Relaxed structures from a DFT study of the aqueous cleavage of the Si-H bond of Si(OSiH3)(SiH3)2-H (a cluster model of silicon's native oxide) by F⁻; 3 further explicit waters

They can include metastable forms and fragments. Learned potentials proposed many of the starting structures.

The reactants' complex (1 F, 16 H, 4 O and 4 Si atoms, charge -1, singlet), relaxed in B3LYP-D4 in a continuum of water:
25
pbc="F F F"
Si 3.694 1.564 -0.396
O 2.725 0.247 -0.276
Si 1.093 -0.157 -0.064
Si 0.453 0.709 2.018
Si -0.068 0.824 -1.851
H 1.128 -1.636 -0.115
F -1.313 -0.822 0.259
O -1.626 -2.679 2.105
O -1.917 -2.682 -1.509
O -3.421 0.72 0.395
H 2.898 2.812 -0.253
H 4.725 1.523 0.67
H 4.367 1.571 -1.719
H 1.59 1.459 2.634
H -0.673 1.67 1.888
H 0.057 -0.348 2.985
H -1.111 1.77 -1.373
H -0.723 -0.18 -2.731
H 0.87 1.61 -2.708
H -1.501 -1.974 1.419
H -2.038 -3.413 1.627
H -1.74 -2.303 -2.383
H -1.679 -1.959 -0.873
H -3.18 1.524 -0.089
H -2.609 0.15 0.342

The products' complex (1 F, 16 H, 4 O and 4 Si atoms, charge -1, singlet), relaxed in B3LYP-D4 in a continuum of water:
25
pbc="F F F"
Si -2.364 -2.243 0.575
O -1.214 -1.873 -0.519
Si -0.146 -0.487 -0.74
Si -0.149 -0.618 -3.091
Si 1.588 -1.502 0.495
H 0.525 0.704 3.261
F 1.04 0.949 -1.06
O -1.202 0.564 0.041
O 2.105 2.593 0.701
O -0.587 3.205 0.834
H -3.642 -1.522 0.322
H -1.947 -1.942 1.972
H -2.648 -3.702 0.49
H 1.217 -0.914 -3.621
H -1.049 -1.657 -3.676
H -0.552 0.679 -3.713
H 2.63 -0.582 1.04
H 1.079 -2.3 1.651
H 2.321 -2.478 -0.371
H -0.907 1.486 0.198
H 2.39 2.088 1.477
H 0.395 3.119 0.866
H -0.754 3.883 0.162
H 1.8 1.91 0.052
H 0.072 0.64 2.654

An intermediate (1 F, 16 H, 4 O and 4 Si atoms, charge -1, singlet), relaxed in B3LYP-D4 in a continuum of water:
25
pbc="F F F"
Si 3.015 2.646 -1.062
O 2.244 1.263 -1.473
Si 0.834 0.401 -1.039
Si 1.147 -0.185 1.208
Si -0.946 1.872 -1.415
H 0.912 -0.735 -1.985
F -1.121 -0.798 -0.487
O -2.795 -0.554 1.474
O -0.755 -3.357 -0.378
O -2.375 -3.308 1.941
H 3.019 3.59 -2.209
H 2.339 3.301 0.091
H 4.419 2.346 -0.686
H 2.448 0.336 1.729
H 0.081 0.385 2.075
H 1.161 -1.659 1.41
H -1.887 1.368 -2.451
H -0.461 3.205 -1.888
H -1.72 2.123 -0.17
H -2.145 -0.585 0.717
H -2.366 -0.001 2.144
H 0.175 -3.494 -0.144
H -0.855 -2.366 -0.457
H -1.787 -3.446 1.166
H -2.582 -2.349 1.891

A reactant or product on its own (10 H, 1 O and 4 Si atoms, singlet), relaxed in B3LYP-D4 in a continuum of water:
15
pbc="F F F"
Si -1.988 0.115 1.607
O -0.361 0.259 1.408
Si 0.91 0.146 0.347
Si 0.977 -1.999 -0.621
Si 0.717 1.803 -1.314
H -2.421 -1.257 1.243
H -2.692 1.095 0.742
H -2.3 0.384 3.029
H 2.152 0.371 1.133
H 2.162 -2.101 -1.514
H 1.068 -3.056 0.421
H -0.248 -2.24 -1.43
H 0.69 3.165 -0.717
H -0.537 1.604 -2.089
H 1.871 1.711 -2.247

A reactant or product on its own (1 F, 9 H, 1 O and 4 Si atoms, singlet), relaxed in B3LYP-D4 in a continuum of water:
15
pbc="F F F"
F 0.989 0.704 1.933
Si 0.563 0.172 0.441
Si 2.328 -1.181 -0.324
Si 0.032 2.087 -0.828
O -0.76 -0.766 0.648
Si -2.397 -0.973 0.713
H 3.579 -0.383 -0.413
H 1.991 -1.708 -1.671
H 2.533 -2.317 0.612
H -0.414 1.669 -2.182
H 1.231 2.955 -0.955
H -1.059 2.85 -0.167
H -2.813 -1.089 2.13
H -3.066 0.191 0.083
H -2.737 -2.212 -0.02
